Relaxed point defects in Al2MgSiN4 (Pmn21)

Each is one defect in a periodic cell, named by the atoms that it adds and removes. Nearby atoms may have rearranged, and its site needn't be the most stable one. Unless it was free, the lattice is the bulk crystal's, which may come from another functional.

One N vacancy (Al32Mg16N63Si16, net moment 1 μB), relaxed in r2SCAN:
127
Lattice="-6.3249 0 9.9646 0 0 19.9293 12.6499 10.6613 -9.9646" pbc="T T T"
Al 11.068 9.777 -7.477
Mg 9.49 8.865 -4.929
N 11.252 9.787 -4.377
Al 4.73 4.432 -2.49
Al 7.916 9.759 -2.493
Al 11.062 9.768 -2.493
Mg 6.324 7.132 -2.434
N 9.492 8.751 -2.071
Al 4.756 6.227 0
Si 6.325 8.941 -0.02
Mg 3.062 3.548 0.072
Mg 9.495 8.841 0.051
N 6.337 7.228 0.408
N 4.902 4.445 0.59
N 7.733 9.761 0.6
N 11.244 9.787 0.603
Mg 0.005 1.819 2.518
Al 1.595 4.544 2.459
Al 4.732 4.451 2.471
Si 3.182 7.077 2.495
Mg 6.333 7.138 2.531
Al 7.915 9.766 2.483
Al 11.056 9.777 2.486
N 3.135 3.448 2.85
N 9.489 8.75 2.9
N 4.575 6.224 3.1
N 1.777 6.282 3.15
N 6.328 9.079 3.22
Al -1.571 0.901 4.973
Mg 3.148 3.536 4.998
Si 0.013 3.632 4.954
Al 1.576 6.247 5.014
Al 4.757 6.229 4.983
Mg 9.481 8.844 5.031
Si 6.326 8.951 4.967
N 0.003 1.918 5.38
N 6.331 7.239 5.408
N 4.909 4.447 5.568
N 1.406 4.461 5.591
N 7.729 9.783 5.584
N 11.236 9.781 5.581
N 3.176 6.922 5.724
Si -3.166 1.71 7.454
Mg -0.006 1.808 7.507
Al 1.59 4.434 7.475
Al 4.72 4.427 7.452
Si 3.175 7.04 7.465
Mg 6.339 7.123 7.541
Al 7.91 9.767 7.468
Al 11.049 9.753 7.464
N 3.157 3.419 7.893
N 9.474 8.74 7.888
N -4.566 0.873 8.067
N -1.761 0.883 8.072
N 1.767 6.211 8.077
N 4.574 6.2 8.082
N -0.003 3.748 8.196
N 6.325 9.075 8.203
Al -4.761 0.877 9.949
Si -0.011 3.618 9.941
Si 6.324 8.96 9.95
Al -1.582 0.903 9.955
Mg 3.197 3.53 10.019
Al 1.582 6.215 9.959
Al 4.785 6.207 9.96
Mg 9.48 8.868 10.004
N -0.01 1.909 10.376
N 6.326 7.25 10.392
N 1.401 4.44 10.562
N 5.029 4.433 10.559
N 7.724 9.788 10.572
N 11.242 9.757 10.568
N -3.177 1.582 10.679
N 3.183 6.883 10.692
Si -3.179 1.717 12.419
Al 1.592 4.437 12.444
Al 4.766 4.446 12.439
Si 3.171 7.035 12.437
Mg -0.005 1.809 12.5
Mg 6.327 7.151 12.517
Al 7.917 9.781 12.457
N 3.18 3.435 12.844
N 9.497 8.783 12.884
N -4.571 0.884 13.051
N -1.774 0.897 13.051
N 1.765 6.212 13.058
N 4.572 6.214 13.067
N -0.004 3.755 13.174
N 6.322 9.097 13.186
Al -4.756 0.896 14.934
Al -1.585 0.896 14.935
Si -0.008 3.619 14.922
Al 1.568 6.218 14.941
Si 6.32 8.957 14.932
Mg 3.165 3.532 14.979
Al 4.749 6.224 14.955
N -0.007 1.903 15.341
N 6.315 7.247 15.375
N 1.397 4.445 15.548
N 4.927 4.446 15.547
N 7.724 9.782 15.553
N -3.171 1.595 15.663
N 3.149 6.897 15.693
Si -3.173 1.711 17.412
Al 1.577 4.413 17.438
Si 3.153 7.022 17.444
Mg -0.014 1.765 17.456
N 3.157 3.421 17.858
N -4.576 0.882 18.035
N -1.781 0.863 18.028
N 4.565 6.208 18.048
N -0.026 3.704 18.107
N 1.763 6.172 18.109
N 6.32 9.078 18.163
Al -4.764 0.902 19.921
Al -1.602 0.857 19.912
Si 0.074 3.518 19.853
Al 1.587 6.226 20.024
N -0.039 1.821 20.329
N -3.17 1.579 20.648
N 3.194 6.954 20.676
Si -3.157 1.715 22.393
N -4.562 0.896 23.022
N -1.754 0.894 23.019
N 0.033 3.775 23.127
Al -4.752 0.897 24.905
N -3.163 1.589 25.634
